Relaxed structures: Ti10Ga6N

In Ti10Ga6N, one Ti atom in 20 (site 2 of 3) was replaced by W or Bi. All runs used one cell of 34 atoms, in which the atoms and the lattice relaxed.

Ti10Ga6N (P-31m), relaxed in r2SCAN+D3(BJ)-ATM:
{"group": "P-31m", "cell": {"a": 7.538, "c": 5.232}, "sites": [["Ga", "6k", 0, 0.3995, 0.7444], ["N", "1a", 0, 0, 0], ["Ti", "2c", "1/3", "2/3", 0], ["Ti", "2d", "1/3", "2/3", 0.5], ["Ti", "6k", 0, 0.2298, 0.2387]]}

W substituting for Ti (site 2 of 3) in Ti10Ga6N (P-31m), 1 in 20, relaxed in r2SCAN:
{"group": "P312", "cell": {"a": 7.56, "c": 10.474}, "sites": [["Ga", "6l", 0.0004, 0.4001, 0.6233], ["Ga", "6l", 0.3996, 0.0005, 0.1211], ["N", "2g", 0, 0, 0.2491], ["Ti", "1d", "1/3", "2/3", 0.5], ["Ti", "1e", "2/3", "1/3", 0], ["Ti", "1f", "2/3", "1/3", 0.5], ["Ti", "2h", "1/3", "2/3", 0.2458], ["Ti", "2i", "2/3", "1/3", 0.2489], ["Ti", "6l", 0.0005, 0.2301, 0.3679], ["Ti", "6l", 0.0019, 0.232, 0.8714], ["W", "1c", "1/3", "2/3", 0]]}

W substituting for Ti (site 2 of 3) in Ti10Ga6N (P-31m), 1 in 20, relaxed in PBEsol:
{"group": "P312", "cell": {"a": 7.52, "c": 10.36}, "sites": [["Ga", "6l", 0.0004, 0.4, 0.6231], ["Ga", "6l", 0.3995, 0.0009, 0.1215], ["N", "2g", 0, 0, 0.2488], ["Ti", "1d", "1/3", "2/3", 0.5], ["Ti", "1e", "2/3", "1/3", 0], ["Ti", "1f", "2/3", "1/3", 0.5], ["Ti", "2h", "1/3", "2/3", 0.246], ["Ti", "2i", "2/3", "1/3", 0.249], ["Ti", "6l", 0.0004, 0.2293, 0.3686], ["Ti", "6l", 0.0019, 0.2313, 0.8718], ["W", "1c", "1/3", "2/3", 0]]}

W substituting for Ti (site 2 of 3) in Ti10Ga6N (P-31m), 1 in 20, relaxed in r2SCAN+D3(BJ)-ATM:
{"group": "P312", "cell": {"a": 7.534, "c": 10.427}, "sites": [["Ga", "6l", 0.0004, 0.4001, 0.6233], ["Ga", "6l", 0.3996, 0.0006, 0.1214], ["N", "2g", 0, 0, 0.2492], ["Ti", "1d", "1/3", "2/3", 0.5], ["Ti", "1e", "2/3", "1/3", 0], ["Ti", "1f", "2/3", "1/3", 0.5], ["Ti", "2h", "1/3", "2/3", 0.2459], ["Ti", "2i", "2/3", "1/3", 0.2489], ["Ti", "6l", 0.0005, 0.2302, 0.3684], ["Ti", "6l", 0.0019, 0.2321, 0.8718], ["W", "1c", "1/3", "2/3", 0]]}

Bi substituting for Ti (site 2 of 3) in Ti10Ga6N (P-31m), 1 in 20, relaxed in r2SCAN:
{"group": "P312", "cell": {"a": 7.634, "c": 10.539}, "sites": [["Bi", "1c", "1/3", "2/3", 0], ["Ga", "6l", 0.0016, 0.3998, 0.6213], ["Ga", "6l", 0.4049, 0.0164, 0.1317], ["N", "2g", 0, 0, 0.2495], ["Ti", "1d", "1/3", "2/3", 0.5], ["Ti", "1e", "2/3", "1/3", 0], ["Ti", "1f", "2/3", "1/3", 0.5], ["Ti", "2h", "1/3", "2/3", 0.2543], ["Ti", "2i", "2/3", "1/3", 0.2566], ["Ti", "6l", 0.001, 0.2307, 0.368], ["Ti", "6l", 0.2265, 0.0012, 0.8684]]}

Bi substituting for Ti (site 2 of 3) in Ti10Ga6N (P-31m), 1 in 20, relaxed in PBEsol:
{"group": "P312", "cell": {"a": 7.593, "c": 10.431}, "sites": [["Bi", "1c", "1/3", "2/3", 0], ["Ga", "6l", 0.0013, 0.3992, 0.6213], ["Ga", "6l", 0.4049, 0.0164, 0.1321], ["N", "2g", 0, 0, 0.2502], ["Ti", "1d", "1/3", "2/3", 0.5], ["Ti", "1e", "2/3", "1/3", 0], ["Ti", "1f", "2/3", "1/3", 0.5], ["Ti", "2h", "1/3", "2/3", 0.2556], ["Ti", "2i", "2/3", "1/3", 0.2571], ["Ti", "6l", 0.0011, 0.2298, 0.3686], ["Ti", "6l", 0.2254, 0.0008, 0.8686]]}

Bi substituting for Ti (site 2 of 3) in Ti10Ga6N (P-31m), 1 in 20, relaxed in r2SCAN+D3(BJ)-ATM:
{"group": "P312", "cell": {"a": 7.607, "c": 10.488}, "sites": [["Bi", "1c", "1/3", "2/3", 0], ["Ga", "6l", 0.0016, 0.3997, 0.6214], ["Ga", "6l", 0.4048, 0.0162, 0.1317], ["N", "2g", 0, 0, 0.2495], ["Ti", "1d", "1/3", "2/3", 0.5], ["Ti", "1e", "2/3", "1/3", 0], ["Ti", "1f", "2/3", "1/3", 0.5], ["Ti", "2h", "1/3", "2/3", 0.2545], ["Ti", "2i", "2/3", "1/3", 0.2566], ["Ti", "6l", 0.001, 0.2309, 0.3685], ["Ti", "6l", 0.2267, 0.0011, 0.8689]]}
